Relaxed point defects in CdSiLi2S4 (I-42m)

Each is one defect in a periodic cell, named by the atoms that it adds and removes. Nearby atoms may have rearranged, and its site needn't be the most stable one. Unless it was free, the lattice is the bulk crystal's, which may come from another functional.

One Cd vacancy (Cd7Li16S32Si8), relaxed in r2SCAN+rVV10:
63
Lattice="-10.9171 0 0 0 -10.9171 0 16.3757 16.3757 10.835" pbc="T T T"
Si -2.717 -2.753 0.047
Si -8.093 -2.512 0.287
S -9.29 0.834 0.645
S -7.21 -7.233 1.255
S -1.487 -6.979 1.285
S -3.983 -4.002 1.269
S -1.577 -1.538 1.255
S -3.918 1.639 1.348
S 1.558 -3.802 1.401
S -6.76 -1.483 1.534
Li -2.712 -0.012 2.602
Li -2.726 -5.468 2.661
Li 2.692 -5.494 2.684
Li -0.107 -2.641 2.692
Li -5.515 2.724 2.691
Li -0.114 2.67 2.694
Li -5.278 -2.789 2.827
Li 2.757 -0.023 2.767
S -1.204 -4.268 4.088
S 4.275 -4.305 4.053
S 1.178 -1.184 4.126
S -1.2 1.144 4.097
S 4.245 1.223 4.144
S 1.147 4.218 4.05
S -4.292 4.258 4.061
S -4.233 -1.112 4.156
Cd 2.753 -2.751 5.389
Si 0.004 0.011 5.442
Cd -2.761 2.697 5.359
Si -0.022 5.439 5.377
Si 5.463 5.45 5.39
Cd 8.211 8.213 5.443
Si 5.436 0.023 5.455
Cd 2.697 2.765 5.474
S 9.703 4.238 6.688
S 4.259 4.317 6.735
S 1.225 6.573 6.677
S 6.636 6.645 6.706
S 4.255 9.729 6.744
S 1.166 1.204 6.771
S 6.605 1.243 6.782
S 9.733 9.767 6.78
Li 11.098 8.251 8.005
Li 10.86 2.737 8.141
Li 5.345 2.791 8.138
Li 8.216 5.485 8.065
Li 5.351 8.102 8.14
Li 8.151 10.956 8.149
Li 2.747 5.474 8.23
Li 2.733 10.929 8.171
S 9.615 6.945 9.298
S 7.017 9.263 9.432
S 12.458 3.822 9.484
S 3.971 12.44 9.547
S 3.882 6.999 9.577
S 12.393 9.464 9.563
S 9.165 12.695 9.577
S 7.085 4.628 10.187
Si 8.283 7.973 10.546
Cd 11.099 5.46 10.834
Si 13.659 8.215 10.785
Cd 5.559 10.919 10.834
Cd 10.737 10.919 10.834
